Relaxed surfaces of GeSiLi2Ni4 (Pmmn)

Miller indices refer to the conventional cell with roughly a = 3.9 Å, b = 5.5 Å, c = 7.8 Å. A slab's termination, or an adsorbate's site, needn't be the most stable one. Unless it was free, the lattice is the bulk crystal's, which may come from another functional.

A (001) slab (2 Ge, 4 Li, 8 Ni and 2 Si atoms), relaxed in RPBE:
16
Lattice="4.0037 0 0 0 5.6751 0 0 0 20.118" pbc="T T F"
Li 1.001 4.256 6.543
Ge 1.001 1.419 6.981
Ni 3.003 0.093 7.283
Ni 3.003 2.745 7.283
Ni 1.001 2.859 9.047
Ni 1.001 5.653 9.047
Si 3.003 4.256 9.076
Li 3.003 1.419 9.193
Li 1.001 4.256 10.925
Si 1.001 1.419 11.042
Ni 3.003 0.022 11.071
Ni 3.003 2.816 11.071
Ni 1.001 2.93 12.835
Ni 1.001 5.582 12.835
Ge 3.003 4.256 13.137
Li 3.003 1.419 13.575

A (001) slab with O added as an adsorbate (4 Ge, 8 Li, 16 Ni, 1 O and 4 Si atoms), relaxed in RPBE with the first 16 atoms held:
33
Lattice="4.0037 5.6751 0 -4.0037 5.6751 0 0 0 20.118" pbc="T T F"
Li -3.003 4.256 5.293
Li 1.001 4.256 5.293
Ge 1.001 1.419 5.731
Ge 1.001 7.094 5.731
Ni -1.001 2.745 6.033
Ni -1.001 5.768 6.033
Ni 3.003 5.768 6.033
Ni -1.001 8.42 6.033
Ni 1.001 2.859 7.797
Si -1.001 4.256 7.826
Si 3.003 4.256 7.826
Ni -3.003 5.653 7.797
Ni 1.001 5.653 7.797
Ni 1.001 8.534 7.797
Li -1.001 1.419 7.943
Li -1.001 7.094 7.943
Li 1.001 4.242 9.715
Li -3.003 4.271 9.715
Si 1.001 1.419 9.772
Ni -0.991 2.792 9.818
Ni -1.011 5.721 9.818
Ni 3.013 5.721 9.818
Si 1.001 7.094 9.75
Ni -1.011 8.467 9.818
Ni 1.001 5.668 11.584
Ni 1.001 8.52 11.584
Ni 1.001 2.959 11.754
Ge -1.001 4.256 11.827
Ge 3.003 4.256 11.827
Ni -3.003 5.554 11.753
Li -0.869 1.418 12.734
Li -1.133 7.094 12.734
O 1.001 1.419 12.87

A (001) slab (4 Ge, 8 Li, 16 Ni and 4 Si atoms), relaxed in RPBE with the first 16 atoms held:
32
Lattice="4.0037 5.6751 0 -4.0037 5.6751 0 0 0 20.118" pbc="T T F"
Li -3.003 4.256 5.293
Li 1.001 4.256 5.293
Ge 1.001 1.419 5.731
Ge 1.001 7.094 5.731
Ni -1.001 2.745 6.033
Ni -1.001 5.768 6.033
Ni 3.003 5.768 6.033
Ni -1.001 8.42 6.033
Ni 1.001 2.859 7.797
Si -1.001 4.256 7.826
Si 3.003 4.256 7.826
Ni -3.003 5.653 7.797
Ni 1.001 5.653 7.797
Ni 1.001 8.534 7.797
Li -1.001 1.419 7.943
Li -1.001 7.094 7.943
Li 1.001 4.258 9.672
Li 1.001 9.93 9.672
Si 1.001 1.419 9.791
Ni -0.999 2.817 9.816
Ni -1.002 5.695 9.816
Ni 3.004 5.695 9.816
Si 1.001 7.094 9.79
Ni -1.002 8.492 9.816
Ni 1.001 2.931 11.583
Ni -3.003 5.582 11.582
Ni 1.001 5.583 11.581
Ni 1.001 8.605 11.581
Ge -1.001 4.256 11.882
Ge 3.003 4.256 11.882
Li -1 7.094 12.333
Li 3.002 7.094 12.333

A (001) slab with CO added as an adsorbate (1 C, 4 Ge, 8 Li, 16 Ni, 1 O and 4 Si atoms), relaxed in RPBE with the first 16 atoms held:
34
Lattice="4.0037 5.6751 0 -4.0037 5.6751 0 0 0 20.118" pbc="T T F"
Li -3.003 4.256 5.293
Li 1.001 4.256 5.293
Ge 1.001 1.419 5.731
Ge 1.001 7.094 5.731
Ni -1.001 2.745 6.033
Ni -1.001 5.768 6.033
Ni 3.003 5.768 6.033
Ni -1.001 8.42 6.033
Ni 1.001 2.859 7.797
Si -1.001 4.256 7.826
Si 3.003 4.256 7.826
Ni -3.003 5.653 7.797
Ni 1.001 5.653 7.797
Ni 1.001 8.534 7.797
Li -1.001 1.419 7.943
Li -1.001 7.094 7.943
Si 1.001 1.419 9.715
Li 1.001 4.196 9.691
Li -3.003 4.317 9.691
Ni -1.006 2.807 9.812
Ni -0.996 5.706 9.813
Ni 2.997 5.706 9.812
Ni -0.996 8.482 9.813
Si 1.001 7.094 9.856
Ni 1.001 5.449 11.551
Ni 1.001 8.738 11.551
Ni 1.003 2.708 11.72
Ni -3.001 5.805 11.72
Ge -1 4.256 11.845
Ge 3.003 4.257 11.845
Li -0.785 7.094 12.324
Li 2.79 7.094 12.318
C -2.994 7.094 13.123
O -2.972 7.095 14.317
